Relaxed structures from a DFT study of the gas-phase ligand exchange RuF5 + Zn(C2H5)2 → Ru(C2H5)F4 + Zn(C2H5)F

They can include metastable forms and fragments. Learned potentials proposed many of the starting structures.

A free molecule (2 C, 4 F, 5 H and 1 Ru atoms, quartet), relaxed in ωB97X-D3(BJ):
12
pbc="F F F"
Ru -0.797 1.238 0.215
C 0.646 -0.211 0.384
H 1.554 0.383 0.205
H 0.55 -0.483 1.445
C 0.426 -1.341 -0.588
H 0.439 -0.99 -1.628
H -0.517 -1.869 -0.394
H 1.258 -2.055 -0.453
F -2.172 0.04 -0.049
F -0.577 1.384 -1.609
F -1.193 1.273 2.014
F 0.383 2.631 0.458

The products' complex (4 C, 5 F, 10 H, 1 Ru and 1 Zn atoms, quartet), relaxed in ωB97X-D3(BJ):
21
pbc="F F F"
Ru 1.047 1.366 -1.67
F -0.432 2.255 -0.67
F -3.606 0.906 -0.82
F 2.118 0.413 -2.795
F -0.409 -0.107 -1.667
F 2.072 2.92 -1.602
Zn -1.826 0.823 -0.71
C -1.633 -0.176 1.378
H -0.564 0.01 1.543
H -2.329 0.529 1.848
C -2.101 -1.553 1.054
H -1.428 -2.069 0.352
H -2.123 -2.159 1.983
H -3.124 -1.548 0.648
C 1.97 0.668 -0.013
H 2.976 1.11 -0.063
H 1.405 1.159 0.797
C 1.984 -0.844 0.079
H 0.973 -1.272 0.115
H 2.509 -1.286 -0.78
H 2.521 -1.145 0.995

The products' complex (4 C, 5 F, 10 H, 1 Ru and 1 Zn atoms, quartet), relaxed in ωB97X-V:
21
pbc="F F F"
Ru 1.062 1.376 -1.669
F -0.425 2.247 -0.675
F -3.605 0.901 -0.849
F 2.141 0.435 -2.793
F -0.39 -0.094 -1.663
F 2.085 2.93 -1.592
Zn -1.83 0.821 -0.725
C -1.664 -0.177 1.361
H -0.595 0.003 1.535
H -2.359 0.542 1.815
C -2.14 -1.561 1.075
H -1.465 -2.105 0.394
H -2.173 -2.137 2.023
H -3.161 -1.563 0.661
C 1.988 0.668 -0.018
H 2.993 1.117 -0.066
H 1.422 1.154 0.796
C 2.014 -0.846 0.073
H 1.005 -1.285 0.112
H 2.543 -1.285 -0.787
H 2.556 -1.142 0.989

The reactants' complex (4 C, 5 F, 10 H, 1 Ru and 1 Zn atoms, quartet), relaxed in ωB97X-D3(BJ):
21
pbc="F F F"
Ru 1.55 1.015 2.695
F 1.267 2.561 1.715
F -0.436 0.307 2.471
F 1.525 1.952 4.263
F 2.217 -0.478 3.538
F 1.7 0.068 1.008
Zn -0.327 -0.56 0.707
C -0.876 -2.158 -0.295
H -1.935 -2.353 -0.056
H -0.301 -3.001 0.126
C -0.669 -2.067 -1.809
H -1.253 -1.246 -2.255
H 0.389 -1.894 -2.069
H -0.979 -2.995 -2.32
C -0.889 1.345 -0.521
H -0.948 1.96 0.386
H -1.843 0.975 -0.915
C 0.238 1.579 -1.471
H 1.183 1.772 -0.944
H 0.017 2.475 -2.085
H 0.371 0.74 -2.171
